Relaxed surfaces of VRe4Ta5 (P4/mmm)

Miller indices refer to the conventional cell with roughly a = 3.1 Å, c = 16.0 Å. A slab's termination, or an adsorbate's site, needn't be the most stable one. Unless it was free, the lattice is the bulk crystal's, which may come from another functional.

A (110) slab (20 Re, 25 Ta and 5 V atoms), relaxed in PBEsol:
50
Lattice="4.4525 0 0 0 15.9481 0 0 0 23.805" pbc="T T F"
Ta 2.226 4.858 7.424
Ta 2.226 7.974 7.405
Ta 2.226 11.091 7.424
Ta 0 2.964 7.45
Re 0 6.356 7.527
Re 0 9.592 7.527
Ta 0 12.984 7.45
Re 2.226 1.452 7.648
Re 2.226 14.496 7.648
V 0 0 7.683
Ta 0 4.806 9.637
Ta 0 7.974 9.641
Ta 0 11.142 9.637
V 2.226 0 9.74
Re 0 1.508 9.723
Ta 2.226 3.084 9.664
Re 2.226 6.375 9.654
Re 2.226 9.573 9.654
Ta 2.226 12.864 9.664
Re 0 14.44 9.723
V 0 0 11.902
Re 2.226 1.5 11.902
Ta 0 3.079 11.902
Ta 2.226 4.819 11.902
Re 0 6.378 11.902
Ta 2.226 7.974 11.902
Re 0 9.57 11.902
Ta 2.226 11.129 11.902
Ta 0 12.869 11.902
Re 2.226 14.448 11.902
V 2.226 0 14.065
Re 0 1.508 14.082
Ta 2.226 3.084 14.141
Ta 2.226 12.864 14.141
Re 0 14.44 14.082
Ta 0 4.806 14.168
Re 2.226 6.375 14.151
Ta 0 7.974 14.164
Re 2.226 9.573 14.151
Ta 0 11.142 14.168
V 0 0 16.122
Re 2.226 1.452 16.157
Re 2.226 14.496 16.157
Re 0 6.356 16.278
Re 0 9.592 16.278
Ta 0 2.964 16.355
Ta 2.226 4.858 16.381
Ta 2.226 7.974 16.4
Ta 2.226 11.091 16.381
Ta 0 12.984 16.355

A (105) slab (20 Re, 25 Ta and 5 V atoms), relaxed in PBEsol:
50
Lattice="3.1484 0 0 0 22.4087 0 0 0 24.067" pbc="T T F"
Ta 0 2.101 7.486
Ta 1.574 4.57 7.547
Ta 1.574 9.033 7.5
Ta 1.574 13.499 7.477
Re 0 6.795 7.633
Re 0 11.317 7.609
Ta 0 15.919 7.624
Re 1.574 22.323 7.716
V 0 20.141 7.784
Re 1.574 18.071 7.871
Ta 1.574 6.79 9.741
Re 0 9.054 9.737
Ta 1.574 11.285 9.699
Ta 1.574 2.327 9.809
Re 0 4.527 9.754
Ta 0 13.657 9.81
Ta 0 22.375 9.792
Re 1.574 15.842 9.857
V 0 17.965 9.872
Re 1.574 20.14 9.858
Ta 1.574 9.036 11.945
Ta 1.574 4.569 12.033
Re 0 6.813 12.014
Ta 0 11.416 12.034
Re 1.574 13.64 12.039
V 0 15.774 12.033
Re 1.574 17.907 12.028
Ta 0 20.131 12.033
Ta 1.574 0.102 12.122
Re 0 2.326 12.053
Re 1.574 11.407 14.209
V 0 13.582 14.195
Re 1.574 15.705 14.21
Re 0 0.085 14.33
Ta 1.574 2.349 14.326
Re 0 4.612 14.313
Ta 1.574 6.811 14.258
Ta 0 9.172 14.275
Ta 0 17.89 14.257
Ta 1.574 20.262 14.368
Re 1.574 13.476 16.196
V 0 11.406 16.283
Re 0 2.344 16.434
Re 1.574 9.224 16.351
Ta 0 15.628 16.443
Ta 1.574 4.568 16.52
Re 0 20.23 16.458
Ta 1.574 0.106 16.567
Ta 0 7.038 16.581
Ta 1.574 18.048 16.59

A (001) slab (4 Re, 5 Ta and 1 V atoms), relaxed in PBEsol with the first 4 atoms held:
10
Lattice="3.1484 0 0 0 3.1484 0 0 0 29.0911" pbc="T T F"
Re 1.574 1.574 11.972
Ta 0 0 13.538
Ta 1.574 1.574 15.295
Re 0 0 16.866
Ta 0 0 7.55
Re 1.574 1.574 9.002
V 0 0 10.491
Ta 1.574 1.574 18.476
Re 0 0 20.091
Ta 1.574 1.574 21.563

A (111) slab (20 Re, 25 Ta and 5 V atoms), relaxed in PBEsol with the first 19 atoms held:
50
Lattice="4.4525 0 0 2.2262 16.1027 0 0 0 25.6814" pbc="T T F"
Ta 4.452 12.164 10.775
Re 2.226 13.716 10.992
V 4.452 15.179 11.196
Re 4.452 0.54 11.4
Ta 2.226 2.092 11.617
Ta 4.452 3.832 11.86
Re 2.226 5.387 12.077
Ta 4.452 6.974 12.298
Re 2.226 8.561 12.52
Ta 4.452 10.116 12.737
Ta 2.226 11.857 12.98
Re 4.452 13.408 13.197
V 2.226 14.872 13.401
Re 2.226 0.232 13.605
Ta 4.452 1.784 13.822
Ta 2.226 3.524 14.065
Re 4.452 5.079 14.282
Ta 2.226 6.666 14.503
Re 4.452 8.253 14.725
Ta 4.452 4.674 7.536
Re 2.226 6.097 7.798
Ta 4.452 7.677 7.893
Re 2.226 9.251 8.203
Ta 4.452 10.729 8.309
Ta 2.226 12.555 8.559
Re 4.452 14.008 8.951
V 2.226 15.466 9.171
Re 2.226 0.806 9.352
Ta 4.452 2.355 9.375
Ta 2.226 4.102 9.533
Re 4.452 5.705 9.868
Ta 2.226 7.295 10.081
Re 4.452 8.898 10.309
Ta 2.226 10.455 10.511
Ta 2.226 9.796 14.964
Ta 4.452 11.497 15.182
Re 2.226 13.052 15.352
V 4.452 14.567 15.534
Re 2.226 16.036 15.743
Ta 2.226 1.541 16.127
Ta 4.452 3.269 16.31
Re 2.226 4.782 16.39
Ta 4.452 6.362 16.712
Re 2.226 7.976 16.838
Ta 4.452 9.429 17.165
Ta 2.226 11.261 17.4
Re 4.452 12.753 17.426
V 2.226 14.209 17.548
Re 4.452 15.596 17.748
Ta 4.452 0.93 18.084

A (112) slab (20 Re, 25 Ta and 5 V atoms), relaxed in PBEsol:
50
Lattice="4.4525 0 0 0 16.5579 0 0 0 25.1833" pbc="T T F"
Ta 0 4.214 7.542
Ta 0 12.658 7.635
Re 2.226 5.579 7.993
Re 2.226 14.015 8.179
Ta 0 7.117 8.314
V 0 15.358 8.595
Re 2.226 8.629 8.801
Re 2.226 0.221 8.899
Ta 0 1.719 9.102
Ta 0 10.111 9.075
Ta 2.226 3.403 9.465
Ta 2.226 11.783 9.498
Re 0 4.935 10.001
Re 0 13.314 10.104
Ta 2.226 6.481 10.431
V 2.226 14.75 10.53
Re 0 8.023 10.865
Re 0 16.217 10.93
Ta 2.226 1.174 11.295
Ta 2.226 9.527 11.255
Ta 0 2.836 11.724
Ta 0 11.187 11.72
Re 2.226 4.336 12.143
Re 2.226 12.712 12.153
Ta 0 5.884 12.592
V 0 14.163 12.592
Re 2.226 7.433 13.041
Re 2.226 15.615 13.031
Ta 0 0.582 13.463
Ta 0 8.933 13.459
Ta 2.226 2.242 13.928
Ta 2.226 10.595 13.889
Re 0 3.746 14.318
Re 0 12.11 14.253
V 2.226 13.577 14.653
Ta 2.226 5.288 14.752
Re 0 15.013 15.08
Re 0 6.834 15.182
Ta 2.226 8.365 15.718
Ta 2.226 16.544 15.685
Ta 0 1.658 16.108
Ta 0 10.049 16.081
Re 2.226 11.548 16.284
Re 2.226 3.14 16.382
V 0 12.968 16.589
Ta 0 4.652 16.869
Re 2.226 14.312 17.004
Re 2.226 6.19 17.19
Ta 0 15.669 17.548
Ta 0 7.554 17.641
